Relaxed structures from a DFT study of a Si dangling bond (backed by two Si and one O) near the interface of ZrO2/SiO2 on Si(001)

They can include metastable forms and reference structures, such as a clean host or a free molecule. Learned potentials proposed many of the starting structures, and made any amorphous part.

A periodic cell (H3O130Si122Zr33, charge -1), relaxed in HSE06:
288
Lattice="10.8885 0 0 0 10.8885 0 1.0815 -0.3679 38.1182" pbc="T T T"
Si 4.182 9.464 0.055
O 2.845 2.724 0.176
O 8.328 8.087 0.238
Si 4.027 3.837 0.323
Si 9.459 9.249 0.315
Si 2.015 7.061 0.396
Si 1.622 1.677 0.459
Si 7.16 6.995 0.548
Si 7.508 1.79 0.615
Si 9.17 3.567 0.663
Si 0.249 8.137 1.582
Si 2.902 10.854 1.562
Si 5.662 2.759 1.692
Si 3.032 5.465 1.741
Si 5.544 8.271 1.676
Si 8.468 0.001 1.753
Si 8.284 5.388 1.828
Si 0.11 2.737 1.87
Si 4.241 1.341 2.976
Si 9.776 6.786 3.021
Si 1.554 9.547 2.997
Si 6.997 9.536 3.042
Si 1.56 4.148 3.081
Si 4.368 6.824 3.117
Si 9.781 1.282 3.215
Si 6.916 4.092 3.186
Si 5.62 0.013 4.385
Si 2.928 2.725 4.382
Si 2.913 8.181 4.382
Si 8.389 8.162 4.378
Si 8.344 2.694 4.458
Si 0.211 5.478 4.454
Si 5.629 5.465 4.545
Si 0.258 10.818 4.503
Si 6.969 1.347 5.792
Si 1.6 1.363 5.797
Si 4.243 4.072 5.815
Si 9.729 4.081 5.79
Si 1.569 6.841 5.788
Si 7.051 6.826 5.816
Si 4.279 9.531 5.771
Si 9.726 9.49 5.807
Si 8.353 -0.012 7.127
Si 0.21 2.717 7.146
Si 2.903 5.465 7.146
Si 5.655 8.183 7.149
Si 2.947 0.009 7.169
Si 5.63 2.719 7.15
Si 8.387 5.442 7.177
Si 11.089 8.15 7.172
Si 4.308 1.369 8.54
Si 9.709 1.353 8.49
Si 1.556 4.108 8.506
Si 6.993 4.072 8.511
Si 4.287 6.802 8.506
Si 1.565 9.52 8.511
Si 7.02 9.538 8.52
Si 9.74 6.8 8.552
Si 11.051 -0.029 9.842
Si 5.687 0.016 9.888
Si 8.342 2.7 9.869
Si 2.948 2.777 9.852
Si 5.642 5.438 9.874
Si 11.093 5.435 9.903
Si 2.946 8.174 9.874
Si 8.362 8.169 9.893
Si 1.553 1.373 11.091
Si 9.679 4.078 11.216
Si 1.581 6.814 11.237
Si 6.981 6.807 11.239
Si 4.348 9.528 11.222
Si 7.021 1.352 11.306
Si 4.311 4.099 11.29
Si 9.701 9.53 11.283
Si 2.96 0.082 12.422
Si 11.055 2.648 12.456
Si 2.962 5.511 12.627
Si 8.332 5.456 12.595
Si 11.103 8.168 12.597
Si 8.326 -0.046 12.715
Si 5.671 2.725 12.677
Si 5.676 8.17 12.654
Si 1.526 4.036 13.733
Si 1.663 9.601 13.767
Si 4.271 1.31 13.951
Si 9.776 1.319 13.954
Si 9.724 6.812 13.954
Si 7.006 4.116 14.052
Si 4.253 6.91 14.079
Si 7.001 9.47 14.174
Si 2.618 2.515 15.094
Si 10.924 5.173 15.087
Si 0.556 0.182 15.183
Si 8.716 2.962 15.219
Si 3.278 8.772 15.239
Si 5.092 10.394 15.248
Si 5.854 5.76 15.348
Si 8.24 7.842 15.495
O 1.561 1.389 15.627
O 9.83 4.08 15.696
O 7.06 6.763 15.8
H 0.813 5.794 16.182
O 3.034 3.319 16.447
O 8.171 2.203 16.565
O 11.206 10.257 16.593
H 5.365 -0.069 16.652
O 2.499 8.669 16.716
O 5.138 5.397 16.77
O 8.908 8.094 16.99
Si 1.293 9.376 17.56
Si 2.581 3.391 17.994
O 6.478 3.545 17.975
Si 7.871 2.728 18.062
O 1.07 4.008 18.134
O 10.043 5.939 18.057
Si 5.318 4.649 18.178
Si 9.793 7.529 18.237
O 11.231 8.266 18.253
O 9.228 3.5 18.538
O 2.642 1.917 18.628
O 3.827 4.207 18.669
Si 10.503 4.518 18.697
O 1.968 10.273 18.729
O 7.496 1.52 19.044
O 5.93 5.571 19.364
Si 2.053 0.764 19.573
O 9.034 7.782 19.68
O 11.438 1.246 19.971
O 6.643 10.12 20.064
Si 7.531 0.578 20.341
O 10.711 4.743 20.276
O 9.114 0.258 20.562
O 2.929 0.599 20.918
Si 6.373 5.21 20.881
Si 10.388 1.031 21.154
O 7.819 4.565 21.163
Si 9.203 8.012 21.281
Zr 5.976 8.828 21.383
O 5.282 4.178 21.528
O 6.357 6.678 21.585
O 7.058 1.244 21.727
O 10.376 8.961 21.679
O 3.255 5.779 21.775
Zr 9.719 4.479 21.896
O 10.034 2.421 21.972
O 4.135 8.251 21.969
O 9.321 6.605 22.132
O 7.855 8.59 22.087
O 2.858 3.17 22.251
Si 3.896 4.388 22.294
O 1.548 7.697 22.272
O 11.05 0.293 22.438
Si 3.02 7.203 22.486
O 5.382 10.297 22.677
Zr 3.142 1.048 22.836
O 11.282 4.809 23.245
Zr 0.692 9.24 23.228
Zr 7.582 6.654 23.414
O 2.588 9.977 23.38
Zr 6.581 0.879 23.628
O 4.878 1.95 23.687
O 1.608 1.83 23.827
O 3.858 4.612 23.946
O 6.471 5.042 23.948
O 8.856 4.895 24.029
Zr 10.437 1.557 24.07
O 8.416 2.015 24.108
O 5.886 7.638 24.148
O 3.351 7.228 24.151
Zr 1.854 3.843 24.267
Zr 4.438 9.227 24.252
Zr 10.424 6.042 24.842
O 11.463 7.85 24.793
O 8.723 7.46 24.883
O 10.644 10.637 24.863
O 6.239 10.178 25
Zr 5.038 5.952 25.113
O 3.721 0.321 25.208
Zr 7.511 3.641 25.154
O 11.009 3.083 25.37
O 6.579 1.705 25.635
O 1.381 5.497 25.564
Zr 4.539 2.203 25.841
O 2.718 3.031 26.003
O 5.592 4.029 26.061
Zr 2.144 7.325 26.152
O 3.715 8.773 26.154
O 6.705 6.287 26.462
O 3.757 6.04 26.642
O 8.609 9.779 26.645
O 9.788 6.019 26.717
Zr 6.814 -0.222 26.886
Zr 8.309 7.596 26.901
Zr 10.528 10.433 26.935
O 1.484 0.793 27.012
O 7.996 3.765 27.048
O 1.293 9.14 27.024
Zr 3.036 10.472 27.06
O 9.943 1.474 27.181
Zr 0.949 2.736 27.282
O 4.724 0.899 27.476
O 6.499 8.85 27.713
Zr 6.512 4.925 28.035
O 9.986 7.957 28.147
O 1.908 6.884 28.199
O 7.274 1.154 28.316
O 10.401 3.941 28.337
O 2.265 3.772 28.459
Zr 8.901 2.504 28.561
O 4.928 3.68 28.606
Zr 3.371 5.479 28.653
O 8.038 6.198 28.682
Zr 9.97 5.888 28.901
O 5.217 6.406 28.993
O 2.809 9.698 29.037
O 10.634 10.348 29.028
Zr 0.844 8.53 29.147
Zr 5.616 1.89 29.373
O 0.9 1.893 29.531
O 7.315 3.476 29.572
Zr 5.786 8.342 29.566
O 5.422 10.513 29.826
O 3.735 1.524 30.041
O 11.062 6.965 30.264
O 9.257 1.867 30.441
Zr 2.35 2.978 30.374
O 2.88 5.115 30.524
O 7.392 8.226 30.563
Zr 3.625 10.375 30.702
Zr 10.898 0.495 30.767
O 9.567 4.649 30.938
O 4.451 8.505 31.086
O 0.928 9.377 31.055
O 5.859 2.508 31.427
Zr 7.934 3.262 31.593
O 1.954 0.88 31.781
O 1.076 3.7 31.859
Si 7.725 8.424 32.133
O 3.536 3.412 32.226
Si 10.599 4.512 32.165
O 7.083 4.947 32.277
O 9.193 7.876 32.375
Zr 11.181 7.906 32.359
O 9.889 0.099 32.459
O 2.44 7.231 32.451
O 7.476 9.969 32.504
Si 4.84 2.611 32.701
Zr 2.542 5.203 32.663
O 7.837 1.719 32.803
O 11.253 5.843 32.786
O 3.198 9.858 32.883
O 4.254 1.129 33.044
O 6.541 7.601 32.959
Si 8.422 0.258 33.122
Si 2.743 0.497 33.176
O 4.759 5.97 33.169
Zr 4.081 7.983 33.204
O 9.801 3.616 33.286
Si 6.404 5.955 33.31
O 5.434 3.307 34.045
O 11.18 8.728 34.15
O 1.923 0.8 34.493
O 2.435 5.223 34.607
O 8.28 0.081 34.736
O 7.209 5.838 34.714
Si 10.006 3.445 34.952
O 3.407 7.614 35.019
O 11.527 2.885 35.295
O 8.808 2.505 35.435
O 9.259 7.46 35.445
O 3.498 2.521 35.52
O 9.642 4.912 35.505
Si 5.122 2.782 35.583
Si 10.744 8.14 35.59
O 6.225 1.575 35.698
Si 1.969 1.942 35.662
Si 8.491 6.058 35.707
Si 2.435 6.454 35.663
Si 7.83 1.244 35.768
O 11.819 6.983 35.914
O 5.438 3.777 36.83
O 10.802 9.207 36.83
O 1.889 1.238 37.109
O 2.848 5.876 37.113
O 7.866 5.993 37.192
O 8.186 0.807 37.262
H 10.706 3.602 37.435
O 4.067 7.896 38.069

A periodic cell (H7O260Si244Zr66, charge +1), relaxed in HSE06:
577
Lattice="10.8885 10.8885 0 -10.8885 10.8885 0 1.0815 -0.3679 38.1182" pbc="T T T"
O 3.029 8.256 0.108
O -2.564 8.103 0.236
O -8.029 13.599 0.181
O 2.86 13.605 0.178
O -2.577 19.005 0.244
Si -1.433 9.264 0.28
Si -6.846 14.713 0.298
Si 4.037 14.738 0.298
Si -1.416 20.148 0.287
Si 1.6 1.709 0.431
Si 1.972 6.997 0.412
Si -6.778 9.379 0.449
Si 1.555 12.673 0.408
Si 2.01 17.932 0.381
Si -3.685 6.964 0.514
Si -3.648 17.824 0.495
Si -1.706 3.561 0.64
Si -3.381 12.672 0.588
Si 7.507 12.672 0.589
Si -1.715 14.456 0.633
Si 3.948 9.254 0.95
Si 0.225 8.128 1.567
Si -8.057 10.93 1.645
Si 0.253 19.027 1.566
Si 3.023 5.419 1.741
Si -2.408 10.895 1.736
Si 8.492 10.9 1.735
Si 2.768 11.051 1.709
Si -5.213 13.65 1.681
Si 5.68 13.671 1.675
Si 3.032 16.346 1.733
Si -2.578 5.374 1.82
Si -5.251 8.182 1.77
Si -2.565 16.26 1.838
Si 0.105 2.741 1.872
Si 5.727 8.119 1.863
Si 0.092 13.664 1.89
Si -1.107 6.776 3.031
Si -9.356 9.524 3.024
Si 1.522 9.488 3.038
Si -6.614 12.252 3.004
Si 4.3 12.294 3.039
Si -1.089 17.679 3.023
Si 1.556 4.13 3.102
Si -6.544 6.792 3.15
Si -3.854 9.561 3.072
Si 7.071 9.585 3.113
Si 1.572 15.048 3.093
Si -1.101 1.283 3.221
Si -3.96 4.102 3.185
Si 4.32 6.747 3.183
Si -1.101 12.166 3.209
Si -3.961 14.976 3.18
Si -7.973 8.182 4.411
Si -2.483 8.157 4.398
Si 2.919 8.169 4.436
Si -5.255 10.904 4.411
Si 5.637 10.91 4.433
Si -7.955 13.609 4.409
Si 2.931 13.638 4.423
Si -2.462 19.04 4.417
Si -2.537 2.7 4.462
Si 0.214 5.472 4.468
Si -10.627 10.825 4.522
Si 0.263 10.837 4.529
Si -2.531 13.584 4.464
Si 0.219 16.37 4.47
Si -5.242 5.462 4.561
Si -5.229 16.323 4.581
Si -1.155 4.08 5.804
Si 4.25 4.06 5.84
Si -3.829 6.827 5.833
Si 1.563 6.824 5.818
Si -6.6 9.533 5.788
Si -1.146 9.482 5.822
Si 4.292 9.535 5.801
Si -9.28 12.246 5.819
Si -3.902 12.24 5.805
Si 1.616 12.256 5.822
Si 6.991 12.251 5.819
Si -1.15 14.971 5.799
Si 4.261 14.973 5.843
Si -3.825 17.713 5.838
Si 1.574 17.728 5.81
Si -1.138 20.38 5.836
Si -2.518 10.879 7.14
Si 8.369 10.877 7.149
Si 0.216 2.718 7.161
Si -2.494 5.441 7.194
Si 2.915 5.459 7.171
Si 0.209 8.149 7.199
Si -5.224 8.184 7.167
Si 5.667 8.179 7.173
Si -7.932 10.895 7.191
Si 2.955 10.898 7.197
Si -5.244 13.603 7.174
Si 0.216 13.61 7.163
Si 5.641 13.613 7.176
Si -2.49 16.325 7.197
Si 2.913 16.358 7.171
Si 0.216 19.037 7.202
Si -1.168 1.355 8.509
Si -3.884 4.077 8.533
Si 1.562 4.104 8.523
Si -6.589 6.806 8.525
Si 4.298 6.8 8.525
Si -9.31 9.521 8.534
Si -3.856 9.538 8.529
Si 1.574 9.52 8.532
Si 7.032 9.539 8.535
Si -1.169 12.242 8.506
Si -3.885 14.961 8.53
Si 1.565 14.996 8.521
Si -1.144 6.797 8.569
Si -6.572 12.256 8.556
Si 4.319 12.26 8.559
Si -1.14 17.686 8.569
Si 2.957 2.775 9.87
Si -5.238 5.44 9.895
Si 0.213 5.434 9.918
Si 5.652 5.436 9.895
Si -7.931 8.175 9.895
Si -2.52 8.169 9.911
Si 2.956 8.173 9.892
Si 8.37 8.168 9.912
Si -5.188 10.903 9.901
Si 0.171 10.861 9.861
Si 5.698 10.904 9.904
Si 11.061 10.861 9.861
Si -2.536 13.588 9.888
Si 8.352 13.589 9.889
Si 2.955 13.666 9.871
Si 0.214 16.321 9.92
Si 1.564 1.372 11.106
Si 1.563 12.261 11.106
Si -1.2 4.078 11.231
Si -6.526 9.527 11.233
Si 4.359 9.526 11.233
Si -1.2 14.966 11.231
Si 4.318 4.097 11.304
Si -3.898 6.809 11.254
Si 1.588 6.813 11.25
Si 6.991 6.808 11.254
Si -1.181 9.531 11.296
Si 9.709 9.531 11.297
Si -3.859 12.24 11.321
Si 7.03 12.24 11.321
Si 4.319 14.987 11.305
Si 1.59 17.702 11.251
Si -7.916 10.968 12.434
Si 2.971 10.968 12.434
Si 0.176 2.647 12.468
Si 0.176 13.535 12.468
Si -2.548 5.457 12.609
Si 2.969 5.511 12.64
Si 0.222 8.166 12.609
Si -2.548 16.344 12.609
Si 2.968 16.399 12.641
Si 0.223 19.054 12.61
Si -5.202 8.173 12.67
Si 5.685 8.172 12.669
Si -2.555 10.843 12.731
Si 8.334 10.842 12.731
Si -5.209 13.612 12.692
Si 5.679 13.613 12.693
Si 1.533 4.038 13.74
Si 1.533 14.926 13.741
Si -9.217 9.599 13.772
Si 1.67 9.598 13.773
Si -1.156 6.813 13.963
Si -6.609 12.199 13.963
Si -1.103 12.205 13.962
Si 4.279 12.199 13.962
Si 9.786 12.205 13.961
Si -1.156 17.701 13.963
Si -6.633 6.916 14.086
Si 4.255 6.915 14.086
Si -3.875 15.005 14.061
Si 7.013 15.006 14.061
Si -3.88 9.472 14.186
Si 7.008 9.472 14.185
Si 2.622 2.517 15.105
Si 0.046 5.175 15.098
Si 2.622 13.405 15.105
Si 0.046 16.063 15.099
Si 0.564 0.179 15.191
Si -2.164 2.961 15.226
Si 3.28 8.773 15.25
Si 0.563 11.067 15.193
Si -2.164 13.849 15.227
Si -7.608 8.774 15.25
Si -5.788 10.398 15.261
Si 5.1 10.397 15.26
Si -5.032 5.762 15.357
Si 5.856 5.761 15.357
Si -2.642 7.842 15.507
Si 8.246 7.841 15.506
O 1.564 1.39 15.626
O 1.564 12.278 15.627
O -1.048 4.079 15.692
O -1.048 14.967 15.692
O -3.821 6.76 15.796
O 7.067 6.76 15.795
H 0.829 5.798 16.186
H 0.829 16.686 16.186
O 3.039 3.326 16.447
O 3.039 14.214 16.447
O 0.323 10.246 16.591
O -2.715 13.087 16.561
O 8.173 13.088 16.56
O 0.323 21.135 16.59
O 2.499 8.658 16.717
H -5.508 10.825 16.661
H 5.381 10.825 16.66
O 2.5 19.547 16.717
O 5.132 5.401 16.768
O 5.132 16.29 16.768
O -1.975 8.098 16.991
O -1.975 18.986 16.991
Si 1.296 9.368 17.568
Si 1.296 20.257 17.567
Si 2.581 3.393 17.998
O -0.845 5.936 18.04
Si 2.581 14.281 17.998
O -4.412 14.436 17.952
O 6.476 14.436 17.952
O -0.846 16.824 18.04
O 1.068 4.007 18.124
Si -3.021 13.617 18.06
Si 7.868 13.618 18.059
O 1.068 14.895 18.124
Si 5.317 4.648 18.177
Si -1.094 7.523 18.241
Si 5.317 15.536 18.177
Si -1.094 18.412 18.241
O 0.345 8.259 18.255
O 0.345 19.148 18.253
O -1.662 3.501 18.528
O -1.662 14.389 18.528
O -8.244 12.802 18.615
O 2.644 12.802 18.616
O 3.826 4.209 18.668
Si -0.386 4.517 18.692
O -8.914 10.271 18.722
O 1.975 10.271 18.723
O 3.826 15.098 18.668
Si -0.387 15.405 18.692
O -3.403 12.41 19.035
O 7.487 12.41 19.034
O -4.953 5.57 19.356
O 5.935 5.57 19.355
Si -8.833 11.653 19.567
Si 2.055 11.653 19.567
O -1.859 7.771 19.676
O -1.858 18.661 19.675
O 0.551 1.247 19.955
O -4.246 10.117 20.049
O 6.643 10.117 20.047
O 0.551 12.135 19.954
O -0.179 4.748 20.268
Si -3.359 11.462 20.329
Si 7.53 11.462 20.328
O -0.179 15.637 20.268
O -1.774 11.147 20.54
O 9.115 11.147 20.54
Si -4.519 5.208 20.876
O -7.956 11.487 20.908
O 2.932 11.487 20.909
Si -4.519 16.097 20.875
Si -0.501 1.03 21.136
Si -0.501 11.919 21.136
O -3.072 4.565 21.156
O -3.073 15.453 21.156
Si -1.69 8.01 21.277
Si -1.69 18.899 21.277
Zr -4.916 8.827 21.368
Zr 5.973 8.827 21.366
O -5.61 15.062 21.516
O 5.279 15.062 21.516
O -4.539 6.676 21.578
O 6.349 6.676 21.578
O -0.518 8.964 21.665
O -3.829 12.128 21.715
O 7.06 12.128 21.714
O -0.518 19.852 21.666
O 3.253 5.777 21.764
O 3.253 16.666 21.765
Zr -1.174 4.478 21.887
Zr -1.175 15.367 21.887
O -0.858 2.42 21.956
O -6.755 8.251 21.976
O 4.134 8.251 21.977
O -0.858 13.308 21.956
O -1.57 6.605 22.13
O -3.04 8.588 22.077
O 7.848 8.588 22.076
O -1.57 17.493 22.129
O 2.851 3.169 22.238
O 2.851 14.058 22.238
Si 3.892 4.384 22.282
O 1.545 7.696 22.257
Si 3.893 15.273 22.282
O 1.545 18.585 22.259
O 0.162 0.294 22.422
O 0.162 11.182 22.421
Si 3.014 7.199 22.477
Si 3.014 18.088 22.478
O -5.507 10.295 22.663
O 5.382 10.295 22.661
Zr -7.754 11.937 22.826
Zr 3.135 11.936 22.827
O 0.389 4.812 23.233
Zr 0.688 9.239 23.211
O 0.389 15.701 23.232
Zr 0.688 20.129 23.213
Zr -3.315 6.651 23.403
O -8.305 9.978 23.37
O 2.583 9.977 23.369
Zr -3.315 17.539 23.402
Zr -4.312 11.766 23.613
Zr 6.577 11.767 23.611
O -6.016 12.837 23.674
O 4.874 12.838 23.673
O 1.602 1.833 23.819
O 1.601 12.721 23.818
O 3.855 4.605 23.935
O -4.424 5.038 23.942
O 3.855 15.494 23.936
O -4.424 15.926 23.941
Zr -0.457 1.559 24.049
O -2.038 4.893 24.019
Zr -0.458 12.447 24.048
O -2.039 15.782 24.019
O 3.341 7.219 24.143
O -5.009 7.631 24.144
O 5.88 7.631 24.144
O -2.478 12.906 24.096
O 8.411 12.906 24.096
O 3.342 18.109 24.144
Zr -6.455 9.22 24.232
Zr 4.434 9.219 24.23
Zr 1.849 3.845 24.251
Zr 1.849 14.733 24.25
Zr -0.469 6.043 24.825
O 0.569 7.85 24.779
O -0.252 10.639 24.847
O 10.639 10.64 24.849
Zr -0.469 16.932 24.824
O 0.568 18.74 24.78
O -2.172 7.46 24.872
O -2.171 18.349 24.87
O -4.659 10.176 24.987
O 6.229 10.177 24.984
Zr 5.029 5.948 25.102
Zr -3.38 14.528 25.141
Zr 7.51 14.528 25.142
Zr 5.029 16.837 25.102
O -7.178 11.215 25.198
O 3.71 11.216 25.194
O 0.111 3.086 25.355
O 0.111 13.975 25.354
O 1.372 5.496 25.555
O -4.315 12.592 25.624
O 6.574 12.592 25.623
O 1.372 16.385 25.554
Zr -6.356 13.097 25.822
Zr 4.532 13.098 25.819
O 2.71 3.035 25.994
O 2.71 13.924 25.992
Zr 2.136 7.326 26.134
O -7.183 8.774 26.139
O 3.705 8.775 26.136
O -5.301 14.918 26.058
O 5.588 14.918 26.058
Zr 2.136 18.215 26.135
O -4.192 6.289 26.455
O 6.697 6.288 26.453
O 3.75 6.04 26.638
O -2.286 9.78 26.629
O 8.603 9.781 26.629
O 3.749 16.928 26.637
O -1.109 6.018 26.705
O -1.11 16.907 26.703
Zr -2.588 7.598 26.881
Zr 8.301 7.598 26.879
Zr -0.367 10.437 26.911
Zr 10.521 10.437 26.913
Zr -4.079 10.668 26.865
Zr 6.81 10.67 26.861
O 1.474 0.798 27.007
O -2.9 3.763 27.042
O 1.283 9.142 27.008
Zr -7.859 10.477 27.035
Zr 3.029 10.479 27.03
O 1.472 11.686 27.002
O -2.9 14.652 27.041
O 1.284 20.031 27.01
O -0.952 1.478 27.168
O -0.954 12.366 27.166
Zr 0.939 2.741 27.256
Zr 0.938 13.63 27.254
O -6.176 11.797 27.467
O 4.712 11.797 27.463
O -4.393 8.849 27.698
O 6.495 8.848 27.693
Zr -4.386 4.927 28.019
Zr -4.387 15.815 28.017
O -0.909 7.956 28.134
O -0.909 18.845 28.133
O 1.888 6.879 28.189
O 1.889 17.768 28.189
O -0.497 3.94 28.331
O -3.625 12.041 28.305
O 7.264 12.042 28.302
O -0.497 14.828 28.327
O 2.251 3.772 28.454
Zr -1.998 13.393 28.539
Zr 8.891 13.392 28.541
O 2.252 14.661 28.451
Zr 3.358 5.481 28.635
O -5.975 14.572 28.601
O 4.915 14.572 28.601
Zr 3.359 16.37 28.635
O -2.857 6.193 28.675
O -2.858 17.084 28.673
Zr -0.926 5.89 28.873
Zr -0.927 16.779 28.873
O -5.684 6.407 28.986
O 5.205 6.407 28.985
O -8.09 9.69 29.02
O 2.797 9.691 29.015
O -0.265 10.349 29.015
O 10.624 10.349 29.017
Zr 0.833 8.532 29.123
Zr 0.834 19.421 29.124
Zr -5.285 12.779 29.345
Zr 5.605 12.78 29.343
O 0.886 1.892 29.537
Zr -5.104 8.34 29.541
Zr 5.788 8.34 29.534
O 0.887 12.781 29.531
O -3.59 14.357 29.56
O 7.3 14.358 29.561
O -5.482 10.501 29.806
O 5.407 10.501 29.801
O -7.16 12.408 30.04
O 3.729 12.409 30.037
O 0.155 6.973 30.263
O 0.155 17.863 30.262
Zr 2.342 2.972 30.358
O 9.235 12.748 30.435
O -1.651 12.752 30.433
Zr 2.342 13.862 30.355
O 2.869 5.116 30.522
O 7.392 8.24 30.547
O 2.868 16.003 30.52
O -3.5 8.233 30.552
Zr -7.277 10.369 30.674
Zr 3.611 10.371 30.666
Zr -0.005 11.384 30.745
Zr 10.883 11.383 30.749
O -1.334 4.633 30.946
O -1.335 15.528 30.932
O 0.926 9.377 31.04
O 0.925 20.266 31.042
O -6.444 8.497 31.075
O 4.445 8.497 31.067
O -5.034 13.386 31.42
O 5.854 13.384 31.418
Zr -2.966 14.139 31.563
Zr 7.922 14.141 31.565
O 1.951 0.877 31.778
O 1.95 11.769 31.771
O 1.073 3.695 31.86
O 1.07 14.584 31.854
Si -3.174 8.431 32.119
Si 7.715 8.435 32.114
Si -0.298 15.397 32.148
O 3.53 3.41 32.225
Si -0.296 4.503 32.162
O 3.529 14.299 32.224
O -3.807 4.941 32.273
Zr 0.276 7.897 32.314
O -3.804 15.831 32.269
Zr 0.277 18.788 32.315
O 2.428 7.228 32.433
O -1.71 7.885 32.385
O 2.427 18.116 32.434
O -1.711 18.773 32.383
O -3.429 9.974 32.505
O 7.458 9.976 32.505
O -1.006 10.985 32.454
O 9.88 10.985 32.459
Zr 2.529 5.198 32.633
Zr 2.528 16.087 32.632
Si -6.053 13.497 32.687
Si 4.836 13.498 32.684
O 0.355 5.837 32.783
O -3.054 12.617 32.819
O 7.833 12.62 32.825
O 0.351 16.727 32.778
O -4.357 7.603 32.948
O 6.529 7.605 32.938
O -7.683 9.857 32.877
O 3.206 9.86 32.868
Zr 4.082 7.982 33.131
Si -2.472 11.149 33.106
Si 8.414 11.151 33.109
O -6.638 12.027 33.072
O 4.251 12.029 33.072
O 4.754 5.968 33.152
Zr -6.811 7.979 33.15
Si -8.145 11.382 33.161
Si 2.744 11.383 33.153
O 4.756 16.855 33.162
O -1.078 3.607 33.3
Si -4.489 5.957 33.289
Si 6.396 5.959 33.279
O -1.09 14.501 33.282
O -5.455 14.198 34.037
O 5.434 14.198 34.034
O 0.31 8.712 34.132
O 0.303 19.606 34.131
O 1.927 0.794 34.489
O 1.924 11.687 34.48
O 2.444 5.246 34.6
O 2.431 16.117 34.597
O -3.676 5.847 34.702
O -2.611 10.969 34.732
O 8.268 10.967 34.735
O -3.687 16.743 34.698
Si -0.878 3.442 34.946
Si -0.888 14.337 34.927
O 3.437 7.659 35.007
O 3.417 18.522 35.009
O 0.641 2.886 35.312
O 0.634 13.787 35.289
O 3.497 2.526 35.541
O -1.242 4.905 35.52
O -1.61 7.455 35.458
O -2.071 13.399 35.463
O 3.494 13.419 35.536
O 8.822 13.391 35.475
O -1.249 15.801 35.502
O -1.623 18.355 35.457
Si 1.969 1.94 35.64
Si 2.466 6.496 35.617
Si -0.123 8.139 35.564
Si 1.962 12.847 35.615
Si -5.768 13.674 35.559
Si 5.12 13.679 35.556
Si 2.447 17.36 35.626
Si -0.128 19.028 35.562
Si -2.391 6.055 35.679
Si -3.058 12.139 35.747
O -4.668 12.464 35.708
O 6.214 12.464 35.712
Si -2.396 16.95 35.662
Si 7.827 12.138 35.752
O 0.944 17.882 35.937
O 0.966 7.009 35.951
O -0.084 9.22 36.812
O -5.447 14.667 36.821
O 5.437 14.672 36.818
O -0.086 20.101 36.815
O 1.888 1.231 37.099
O 2.926 5.935 37.079
O 1.865 12.148 37.083
O 2.876 16.786 37.09
O -3.026 5.999 37.175
O -3.026 16.885 37.166
O -2.727 11.679 37.253
O 8.14 11.667 37.261
H -0.142 3.619 37.432
H -5.047 9.589 37.362
H -0.139 14.522 37.432
O -6.782 7.884 38.093
